Relaxed structures from a DFT study of a neutral C atom on Si's site in clean Si(001)-2×1, strained by −1.5% in its plane

They can include metastable forms, forms that only their symmetry keeps from distorting, and reference structures, such as a clean host or a free molecule. Many lattices were held, and may come from another functional. Learned potentials proposed many of the starting structures, and made any amorphous part.

A slab (1 C, 32 H and 223 Si atoms), relaxed in r2SCAN+rVV10 with the first 64 atoms held:
256
Lattice="15.1441 0 0 0 15.1441 0 0 0 32.5" pbc="T T F"
H 1.122 1.893 6
H 2.664 1.893 6
H 4.908 1.893 6
H 6.45 1.893 6
H 8.694 1.893 6
H 10.236 1.893 6
H 12.48 1.893 6
H 14.022 1.893 6
H 1.122 5.679 6
H 2.664 5.679 6
H 4.908 5.679 6
H 6.45 5.679 6
H 8.694 5.679 6
H 10.236 5.679 6
H 12.48 5.679 6
H 14.022 5.679 6
H 1.122 9.465 6
H 2.664 9.465 6
H 4.908 9.465 6
H 6.45 9.465 6
H 8.694 9.465 6
H 10.236 9.465 6
H 12.48 9.465 6
H 14.022 9.465 6
H 1.122 13.251 6
H 2.664 13.251 6
H 4.908 13.251 6
H 6.45 13.251 6
H 8.694 13.251 6
H 10.236 13.251 6
H 12.48 13.251 6
H 14.022 13.251 6
Si 0 1.893 6.98
Si 3.786 1.893 6.98
Si 7.572 1.893 6.98
Si 11.358 1.893 6.98
Si 0 5.679 6.98
Si 3.786 5.679 6.98
Si 7.572 5.679 6.98
Si 11.358 5.679 6.98
Si 0 9.465 6.98
Si 3.786 9.465 6.98
Si 7.572 9.465 6.98
Si 11.358 9.465 6.98
Si 0 13.251 6.98
Si 3.786 13.251 6.98
Si 7.572 13.251 6.98
Si 11.358 13.251 6.98
Si 0 0 8.354
Si 3.786 0 8.354
Si 7.572 0 8.354
Si 11.358 0 8.354
Si 0 3.786 8.354
Si 3.786 3.786 8.354
Si 7.572 3.786 8.354
Si 11.358 3.786 8.354
Si 0 7.572 8.354
Si 3.786 7.572 8.354
Si 7.572 7.572 8.354
Si 11.358 7.572 8.354
Si 0 11.358 8.354
Si 3.786 11.358 8.354
Si 7.572 11.358 8.354
Si 11.358 11.358 8.354
Si 1.893 0 9.719
Si 5.679 -0.001 9.728
Si 9.465 0 9.719
Si 1.893 3.786 9.719
Si 5.679 3.786 9.727
Si 9.465 3.786 9.719
Si 13.251 3.786 9.727
Si 1.893 7.572 9.719
Si 5.679 7.573 9.727
Si 9.465 7.573 9.719
Si 13.251 7.573 9.727
Si 1.893 11.358 9.719
Si 5.679 11.359 9.728
Si 9.465 11.358 9.719
Si 13.251 11.362 9.729
Si 13.251 15.141 9.729
Si 1.893 1.892 11.086
Si 5.679 1.892 11.102
Si 9.465 1.893 11.086
Si 13.251 1.891 11.1
Si 1.893 5.679 11.085
Si 5.679 5.679 11.1
Si 9.465 5.679 11.085
Si 13.251 5.679 11.101
Si 1.893 9.465 11.086
Si 5.679 9.466 11.102
Si 9.465 9.466 11.086
Si 13.251 9.467 11.1
Si 1.894 13.251 11.086
Si 5.679 13.251 11.105
Si 9.464 13.251 11.087
Si 13.251 13.251 11.113
Si 0.007 1.891 12.464
Si 3.777 1.893 12.466
Si 7.581 1.891 12.466
Si 11.35 1.892 12.464
Si 0.009 5.679 12.465
Si 3.777 5.68 12.464
Si 7.581 5.679 12.464
Si 11.349 5.679 12.465
Si 0.008 9.467 12.464
Si 3.777 9.467 12.466
Si 7.581 9.466 12.465
Si 11.351 9.468 12.464
Si 0.016 13.252 12.474
Si 3.776 13.251 12.468
Si 7.582 13.251 12.469
Si 11.342 13.251 12.474
Si 0.016 0.004 13.845
Si 3.766 0.001 13.84
Si 7.584 0 13.842
Si 11.335 0.004 13.843
Si 0.016 3.784 13.834
Si 3.775 3.787 13.835
Si 7.59 3.786 13.835
Si 11.349 3.784 13.834
Si 0.009 7.575 13.834
Si 3.768 7.573 13.835
Si 7.583 7.572 13.835
Si 11.342 7.575 13.834
Si 0.023 11.355 13.843
Si 3.774 11.358 13.842
Si 7.592 11.357 13.84
Si 11.342 11.355 13.845
Si 5.673 0.001 15.18
Si 1.895 3.786 15.233
Si 5.684 3.787 15.177
Si 9.471 3.783 15.233
Si 13.256 3.785 15.177
Si 1.887 7.576 15.233
Si 5.674 7.572 15.177
Si 9.463 7.574 15.233
Si 13.246 7.574 15.177
Si 5.685 11.358 15.18
Si 13.257 11.364 15.179
Si 13.245 15.139 15.179
Si 1.894 0.012 15.252
Si 9.457 0.007 15.251
Si 9.464 11.347 15.252
Si 1.901 11.351 15.251
Si 5.678 1.895 16.539
Si 13.252 1.888 16.533
Si 5.679 5.68 16.536
Si 13.251 5.68 16.535
Si 5.679 9.464 16.538
Si 13.25 9.471 16.533
Si 5.679 13.251 16.537
Si 13.251 13.251 16.548
Si 1.907 1.91 16.641
Si 9.454 1.906 16.638
Si 1.884 5.681 16.609
Si 9.474 5.678 16.608
Si 9.451 9.449 16.641
Si 1.904 9.453 16.639
Si 9.474 13.249 16.624
Si 1.884 13.253 16.624
Si 11.404 1.887 17.948
Si 15.1 1.889 17.948
Si 3.816 5.682 17.933
Si 7.542 5.678 17.933
Si 11.402 5.679 17.948
Si 15.1 5.68 17.948
Si 11.402 9.47 17.947
Si 15.098 9.471 17.948
Si 7.537 13.249 17.941
Si 3.821 13.254 17.941
Si 3.851 1.922 17.978
Si 7.509 1.913 17.972
Si 3.849 9.446 17.973
Si 7.507 9.438 17.977
Si 11.404 13.246 17.968
Si 15.098 13.256 17.968
Si 3.87 0.004 19.309
Si 11.456 0.003 19.333
Si 15.107 0.011 19.341
Si 7.45 3.822 19.344
Si 11.407 3.78 19.312
Si 15.048 3.78 19.311
Si 3.907 7.537 19.345
Si 11.454 7.579 19.311
Si 15.095 7.579 19.313
Si 11.395 11.347 19.341
Si 3.812 11.361 19.31
Si 7.488 11.355 19.309
Si 15.046 11.355 19.333
Si 7.547 15.142 19.31
Si 3.858 3.833 19.354
Si 7.5 7.527 19.354
Si 1.862 3.784 20.534
Si 9.434 3.759 20.526
Si 1.924 7.601 20.527
Si 9.495 7.576 20.534
Si 1.932 0.017 20.577
Si 9.426 11.341 20.577
Si 1.857 11.372 20.569
Si 9.501 15.131 20.569
Si 5.713 0.027 20.772
Si 13.283 0.018 20.841
Si 13.223 3.786 20.814
Si 13.279 7.573 20.815
Si 5.645 11.332 20.772
Si 13.219 11.341 20.842
Si 5.652 4.031 20.917
Si 5.705 7.328 20.917
Si 1.964 5.695 21.831
Si 9.392 5.665 21.831
Si 1.916 1.917 21.926
Si 9.459 1.885 21.908
Si 9.441 9.442 21.928
Si 1.898 9.475 21.908
Si 9.464 13.238 21.919
Si 1.893 13.264 21.92
C 5.679 5.679 22.049
Si 5.679 1.962 22.155
Si 13.251 5.68 22.221
Si 5.679 9.397 22.155
Si 5.679 13.252 22.194
Si 13.25 13.252 22.236
Si 13.254 1.922 22.268
Si 13.248 9.438 22.268
Si 7.371 5.617 23.114
Si 3.986 5.741 23.114
Si 7.638 2.016 23.432
Si 0.184 5.594 23.42
Si 11.172 5.764 23.418
Si 3.719 9.343 23.432
Si 3.742 1.731 23.456
Si 11.219 1.794 23.506
Si 0.146 2.049 23.501
Si 11.212 9.309 23.502
Si 0.138 9.564 23.506
Si 7.616 9.626 23.457
Si 0.112 13.158 23.484
Si 7.669 13.166 23.459
Si 3.689 13.337 23.46
Si 11.244 13.344 23.483
Si 3.002 3.819 24.04
Si 8.354 7.539 24.041
Si 10.22 3.8 24.15
Si 1.009 0.023 24.22
Si 8.534 0.034 24.224
Si 1.135 7.558 24.151
Si 2.822 11.325 24.222
Si 10.346 11.334 24.219
Si 7.94 3.928 24.765
Si 3.416 7.43 24.763
Si 0.809 3.863 24.916
Si 10.548 7.494 24.916
Si 0.609 11.366 24.971
Si 8.127 11.383 24.962
Si 3.229 15.12 24.962
Si 10.748 15.135 24.97

A slab (1 C, 32 H and 223 Si atoms), relaxed in r2SCAN+rVV10 with the first 64 atoms held:
256
Lattice="15.1441 0 0 0 15.1441 0 0 0 32.5" pbc="T T F"
H 1.122 1.893 6
H 2.664 1.893 6
H 4.908 1.893 6
H 6.45 1.893 6
H 8.694 1.893 6
H 10.236 1.893 6
H 12.48 1.893 6
H 14.022 1.893 6
H 1.122 5.679 6
H 2.664 5.679 6
H 4.908 5.679 6
H 6.45 5.679 6
H 8.694 5.679 6
H 10.236 5.679 6
H 12.48 5.679 6
H 14.022 5.679 6
H 1.122 9.465 6
H 2.664 9.465 6
H 4.908 9.465 6
H 6.45 9.465 6
H 8.694 9.465 6
H 10.236 9.465 6
H 12.48 9.465 6
H 14.022 9.465 6
H 1.122 13.251 6
H 2.664 13.251 6
H 4.908 13.251 6
H 6.45 13.251 6
H 8.694 13.251 6
H 10.236 13.251 6
H 12.48 13.251 6
H 14.022 13.251 6
Si 0 1.893 6.98
Si 3.786 1.893 6.98
Si 7.572 1.893 6.98
Si 11.358 1.893 6.98
Si 0 5.679 6.98
Si 3.786 5.679 6.98
Si 7.572 5.679 6.98
Si 11.358 5.679 6.98
Si 0 9.465 6.98
Si 3.786 9.465 6.98
Si 7.572 9.465 6.98
Si 11.358 9.465 6.98
Si 0 13.251 6.98
Si 3.786 13.251 6.98
Si 7.572 13.251 6.98
Si 11.358 13.251 6.98
Si 0 0 8.354
Si 3.786 0 8.354
Si 7.572 0 8.354
Si 11.358 0 8.354
Si 0 3.786 8.354
Si 3.786 3.786 8.354
Si 7.572 3.786 8.354
Si 11.358 3.786 8.354
Si 0 7.572 8.354
Si 3.786 7.572 8.354
Si 7.572 7.572 8.354
Si 11.358 7.572 8.354
Si 0 11.358 8.354
Si 3.786 11.358 8.354
Si 7.572 11.358 8.354
Si 11.358 11.358 8.354
Si 5.679 0 9.726
Si 9.465 -0.001 9.72
Si 13.251 0 9.726
Si 1.892 3.784 9.721
Si 5.679 3.785 9.727
Si 9.465 3.786 9.719
Si 13.251 3.785 9.727
Si 1.893 7.573 9.721
Si 5.679 7.573 9.727
Si 9.465 7.572 9.719
Si 13.251 7.573 9.727
Si 1.893 11.361 9.722
Si 5.679 11.358 9.726
Si 9.465 11.359 9.72
Si 13.251 11.358 9.726
Si 1.893 15.141 9.722
Si 1.892 1.889 11.09
Si 5.68 1.892 11.1
Si 9.465 1.892 11.087
Si 13.25 1.892 11.101
Si 1.893 5.679 11.089
Si 5.679 5.679 11.099
Si 9.465 5.679 11.087
Si 13.25 5.679 11.099
Si 1.894 9.469 11.09
Si 5.68 9.466 11.101
Si 9.465 9.466 11.087
Si 13.25 9.466 11.1
Si 1.893 13.251 11.099
Si 5.68 13.251 11.1
Si 9.465 13.251 11.09
Si 13.249 13.251 11.1
Si 0.005 1.887 12.468
Si 3.78 1.89 12.466
Si 7.58 1.891 12.466
Si 11.35 1.892 12.466
Si 0.005 5.679 12.466
Si 3.78 5.678 12.466
Si 7.579 5.679 12.465
Si 11.35 5.679 12.465
Si 0.006 9.468 12.466
Si 3.781 9.47 12.468
Si 7.58 9.466 12.466
Si 11.35 9.467 12.466
Si -0.001 13.25 12.472
Si 3.786 13.251 12.473
Si 7.578 13.252 12.468
Si 11.351 13.251 12.468
Si 3.78 0.001 13.846
Si 7.581 0 13.841
Si 11.341 -0.001 13.84
Si 0.015 3.783 13.834
Si 3.779 3.783 13.835
Si 7.589 3.785 13.836
Si 11.349 3.785 13.836
Si 0.006 7.575 13.836
Si 3.771 7.574 13.834
Si 7.581 7.573 13.836
Si 11.341 7.573 13.836
Si 0.005 11.357 13.846
Si 3.788 11.36 13.849
Si 7.588 11.359 13.84
Si 11.349 11.358 13.841
Si 15.141 15.142 13.849
Si 5.686 0.009 15.203
Si 13.233 -0.001 15.203
Si 1.897 3.784 15.228
Si 5.686 3.783 15.183
Si 9.469 3.787 15.233
Si 13.255 3.781 15.181
Si 1.888 7.573 15.228
Si 5.674 7.577 15.181
Si 9.46 7.571 15.233
Si 13.244 7.575 15.183
Si 13.244 11.348 15.203
Si 1.896 11.364 15.228
Si 5.697 11.359 15.204
Si 9.469 11.361 15.237
Si 1.889 15.137 15.228
Si 9.461 15.141 15.237
Si 5.675 5.681 16.533
Si 13.254 5.677 16.532
Si 1.896 1.885 16.602
Si 5.699 1.907 16.57
Si 9.467 1.892 16.614
Si 13.24 1.9 16.562
Si 1.893 5.678 16.606
Si 9.465 5.679 16.616
Si 1.89 9.472 16.602
Si 5.69 9.457 16.562
Si 9.462 9.466 16.614
Si 13.231 9.45 16.57
Si 13.236 13.244 16.565
Si 1.893 13.251 16.618
Si 5.694 13.258 16.565
Si 9.465 13.251 16.626
Si 3.818 1.895 17.944
Si 15.116 1.876 17.941
Si 3.821 5.687 17.94
Si 7.526 5.684 17.941
Si 11.403 5.674 17.941
Si 15.108 5.67 17.94
Si 3.813 9.481 17.941
Si 15.111 9.462 17.945
Si 7.567 1.918 17.983
Si 11.376 1.904 17.973
Si 11.363 9.44 17.983
Si 7.554 9.454 17.973
Si 11.378 13.238 17.983
Si 15.105 13.243 17.954
Si 3.825 13.258 17.954
Si 7.552 13.265 17.984
Si 3.873 0.008 19.322
Si 11.44 0.006 19.336
Si 3.809 3.791 19.304
Si 11.362 3.806 19.344
Si 15.078 3.767 19.299
Si 3.851 7.59 19.299
Si 7.568 7.552 19.344
Si 15.121 7.566 19.304
Si 15.056 11.349 19.322
Si 3.814 11.367 19.324
Si 7.489 11.352 19.336
Si 15.116 15.134 19.324
Si 7.567 0.027 19.355
Si 7.536 3.824 19.355
Si 11.393 7.534 19.355
Si 11.362 11.331 19.355
Si 9.522 0.078 20.627
Si 1.865 3.793 20.575
Si 1.921 7.564 20.575
Si 9.407 11.281 20.627
Si 1.858 11.362 20.577
Si 1.927 15.14 20.577
Si 9.454 4.047 20.684
Si 9.476 7.312 20.685
Si 5.713 0.018 20.807
Si 5.644 3.787 20.763
Si 13.235 3.761 20.758
Si 5.695 7.597 20.758
Si 13.286 7.571 20.763
Si 13.217 11.34 20.807
Si 5.643 11.372 20.809
Si 13.287 15.13 20.809
C 9.465 5.679 21.705
Si 1.892 1.894 21.912
Si 1.893 5.679 21.943
Si 1.894 9.463 21.912
Si 1.893 13.251 21.934
Si 9.465 13.252 21.916
Si 9.464 2.046 21.983
Si 9.467 9.313 21.983
Si 5.748 5.695 22.118
Si 13.183 5.662 22.118
Si 5.67 1.916 22.21
Si 13.251 1.886 22.208
Si 13.26 9.441 22.21
Si 5.679 9.472 22.208
Si 13.251 13.23 22.219
Si 5.679 13.271 22.218
Si 7.973 5.668 22.997
Si 10.957 5.69 22.996
Si 3.676 1.792 23.466
Si 0.106 1.998 23.465
Si 7.635 2.11 23.511
Si 0.03 5.564 23.464
Si 3.756 5.793 23.464
Si 11.296 9.248 23.512
Si 3.681 9.359 23.464
Si 0.111 9.565 23.466
Si 0.099 13.127 23.486
Si 7.685 13.234 23.46
Si 11.244 13.268 23.46
Si 3.687 13.374 23.486
Si 11.305 1.712 23.556
Si 7.625 9.646 23.556
Si 10.312 3.702 24.072
Si 8.619 7.656 24.073
Si 8.553 0.109 24.235
Si 2.815 3.811 24.199
Si 0.971 7.546 24.199
Si 10.377 11.248 24.235
Si 2.8 11.365 24.218
Si 0.986 15.136 24.218
Si 8.128 4.057 24.771
Si 10.803 7.301 24.771
Si 0.592 3.792 24.944
Si 3.195 7.565 24.944
Si 3.199 0.015 24.971
Si 0.587 11.341 24.972
Si 8.165 11.445 24.97
Si 10.765 15.057 24.97

A slab (1 C, 32 H and 223 Si atoms), relaxed in r2SCAN+rVV10 with the first 64 atoms held:
256
Lattice="15.1441 0 0 0 15.1441 0 0 0 32.5" pbc="T T F"
H 1.122 1.893 6
H 2.664 1.893 6
H 4.908 1.893 6
H 6.45 1.893 6
H 8.694 1.893 6
H 10.236 1.893 6
H 12.48 1.893 6
H 14.022 1.893 6
H 1.122 5.679 6
H 2.664 5.679 6
H 4.908 5.679 6
H 6.45 5.679 6
H 8.694 5.679 6
H 10.236 5.679 6
H 12.48 5.679 6
H 14.022 5.679 6
H 1.122 9.465 6
H 2.664 9.465 6
H 4.908 9.465 6
H 6.45 9.465 6
H 8.694 9.465 6
H 10.236 9.465 6
H 12.48 9.465 6
H 14.022 9.465 6
H 1.122 13.251 6
H 2.664 13.251 6
H 4.908 13.251 6
H 6.45 13.251 6
H 8.694 13.251 6
H 10.236 13.251 6
H 12.48 13.251 6
H 14.022 13.251 6
Si 0 1.893 6.98
Si 3.786 1.893 6.98
Si 7.572 1.893 6.98
Si 11.358 1.893 6.98
Si 0 5.679 6.98
Si 3.786 5.679 6.98
Si 7.572 5.679 6.98
Si 11.358 5.679 6.98
Si 0 9.465 6.98
Si 3.786 9.465 6.98
Si 7.572 9.465 6.98
Si 11.358 9.465 6.98
Si 0 13.251 6.98
Si 3.786 13.251 6.98
Si 7.572 13.251 6.98
Si 11.358 13.251 6.98
Si 0 0 8.354
Si 3.786 0 8.354
Si 7.572 0 8.354
Si 11.358 0 8.354
Si 0 3.786 8.354
Si 3.786 3.786 8.354
Si 7.572 3.786 8.354
Si 11.358 3.786 8.354
Si 0 7.572 8.354
Si 3.786 7.572 8.354
Si 7.572 7.572 8.354
Si 11.358 7.572 8.354
Si 0 11.358 8.354
Si 3.786 11.358 8.354
Si 7.572 11.358 8.354
Si 11.358 11.358 8.354
Si 1.892 0 9.72
Si 5.679 0 9.728
Si 9.466 0 9.72
Si 13.251 0 9.736
Si 1.893 3.787 9.719
Si 5.679 3.787 9.726
Si 9.465 3.787 9.719
Si 13.251 3.787 9.728
Si 1.893 7.573 9.719
Si 5.679 7.572 9.727
Si 9.466 7.572 9.719
Si 13.251 7.572 9.728
Si 1.893 11.358 9.718
Si 5.679 11.358 9.726
Si 9.465 11.357 9.719
Si 13.251 11.357 9.728
Si 1.892 1.895 11.086
Si 5.679 1.895 11.101
Si 9.467 1.895 11.086
Si 13.251 1.901 11.111
Si 1.893 5.68 11.086
Si 5.679 5.679 11.101
Si 9.465 5.68 11.087
Si 13.251 5.679 11.104
Si 1.893 9.465 11.086
Si 5.679 9.465 11.1
Si 9.466 9.465 11.087
Si 13.251 9.465 11.103
Si 1.892 13.25 11.086
Si 5.68 13.249 11.101
Si 9.467 13.25 11.086
Si 13.251 13.244 11.111
Si 0.013 1.903 12.473
Si 3.776 1.897 12.463
Si 7.582 1.896 12.463
Si 11.345 1.904 12.474
Si 0.01 5.68 12.467
Si 3.777 5.68 12.465
Si 7.581 5.68 12.465
Si 11.348 5.68 12.468
Si 0.01 9.463 12.467
Si 3.778 9.465 12.464
Si 7.581 9.464 12.464
Si 11.349 9.464 12.468
Si 0.013 13.242 12.474
Si 3.776 13.248 12.463
Si 7.583 13.248 12.463
Si 11.345 13.241 12.474
Si 0.007 0 13.831
Si 3.765 0.001 13.828
Si 7.584 0 13.829
Si 11.342 0 13.83
Si 3.775 3.789 13.838
Si 7.592 3.788 13.837
Si 0.013 7.572 13.84
Si 3.771 7.573 13.836
Si 7.581 7.572 13.837
Si 11.339 7.572 13.84
Si 3.775 11.356 13.838
Si 7.592 11.355 13.837
Si 0.029 3.798 13.853
Si 11.338 3.799 13.854
Si 0.029 11.346 13.852
Si 11.338 11.346 13.854
Si 1.884 0 15.225
Si 5.673 0.001 15.165
Si 9.464 0 15.225
Si 13.245 0 15.176
Si 5.685 3.787 15.174
Si 13.257 3.789 15.183
Si 1.893 7.573 15.24
Si 5.674 7.572 15.181
Si 9.457 7.572 15.24
Si 13.247 7.572 15.179
Si 5.685 11.357 15.174
Si 13.257 11.354 15.183
Si 1.913 3.807 15.261
Si 9.454 3.807 15.262
Si 1.913 11.338 15.261
Si 9.454 11.337 15.262
Si 5.68 1.89 16.525
Si 13.252 1.892 16.536
Si 5.679 5.677 16.537
Si 13.252 5.682 16.541
Si 5.68 9.468 16.537
Si 13.252 9.461 16.542
Si 5.679 13.255 16.524
Si 13.252 13.252 16.536
Si 1.888 1.891 16.61
Si 9.471 1.891 16.61
Si 1.888 13.254 16.61
Si 9.471 13.253 16.61
Si 1.922 5.709 16.657
Si 9.435 5.709 16.658
Si 1.922 9.436 16.657
Si 9.435 9.434 16.658
Si 3.823 1.889 17.928
Si 7.537 1.889 17.928
Si 11.401 1.889 17.948
Si 15.102 1.89 17.949
Si 11.394 5.679 17.948
Si 15.109 5.682 17.95
Si 11.394 9.463 17.948
Si 3.823 13.256 17.927
Si 7.536 13.256 17.927
Si 11.401 13.254 17.947
Si 15.102 13.255 17.949
Si 3.874 5.726 18.001
Si 7.484 5.727 18.004
Si 3.873 9.419 18.001
Si 7.484 9.417 18.004
Si 15.108 9.463 17.95
Si 3.869 0 19.298
Si 7.548 -0.001 19.299
Si 11.456 -0.001 19.325
Si 15.105 0.001 19.329
Si 3.82 3.784 19.289
Si 7.488 3.782 19.29
Si 11.393 3.782 19.315
Si 15.057 3.785 19.316
Si 0 7.572 19.317
Si 11.403 7.57 19.311
Si 3.819 11.362 19.289
Si 7.488 11.362 19.288
Si 11.393 11.36 19.315
Si 15.057 11.361 19.316
Si 4.11 7.572 19.48
Si 7.279 7.571 19.488
Si 2.005 7.573 20.544
Si 9.407 7.569 20.536
Si 1.928 0.002 20.561
Si 1.868 3.786 20.553
Si 9.43 3.782 20.553
Si 1.867 11.362 20.553
Si 9.43 11.357 20.552
Si 9.501 15.142 20.561
C 5.696 7.573 20.714
Si 5.714 0 20.762
Si 13.285 0 20.832
Si 13.219 3.783 20.804
Si 5.648 3.863 20.751
Si 13.277 7.572 20.798
Si 5.648 11.281 20.75
Si 13.219 11.36 20.804
Si 1.907 1.897 21.906
Si 9.47 1.892 21.908
Si 1.879 5.687 21.889
Si 9.469 5.687 21.881
Si 5.675 5.963 21.913
Si 5.676 9.183 21.913
Si 1.88 9.461 21.888
Si 9.468 9.452 21.879
Si 9.469 13.247 21.907
Si 1.906 13.251 21.906
Si 5.684 1.929 22.16
Si 13.256 1.906 22.24
Si 13.242 5.679 22.212
Si 13.243 9.464 22.212
Si 5.684 13.214 22.16
Si 13.256 13.238 22.24
Si 7.595 5.646 23.315
Si 3.744 5.865 23.331
Si 3.745 9.28 23.331
Si 7.597 9.498 23.315
Si 3.717 1.779 23.436
Si 7.656 2.004 23.432
Si 7.656 13.137 23.431
Si 3.716 13.365 23.435
Si 11.241 1.798 23.489
Si 0.134 2.015 23.477
Si 0.105 5.572 23.455
Si 11.236 5.797 23.459
Si 11.236 9.347 23.456
Si 0.106 9.57 23.454
Si 0.133 13.125 23.478
Si 11.241 13.348 23.487
Si 2.913 3.835 24.107
Si 8.546 7.571 24.147
Si 2.914 11.309 24.108
Si 8.533 -0.001 24.202
Si 10.304 3.809 24.183
Si 1.02 7.57 24.164
Si 10.304 11.336 24.179
Si 1.013 15.142 24.204
Si 8.048 3.854 24.85
Si 3.236 0 24.939
Si 0.708 3.817 24.928
Si 3.243 7.572 24.9
Si 0.708 11.324 24.928
Si 8.05 11.29 24.852
Si 10.745 0 24.962
Si 10.745 7.573 24.965
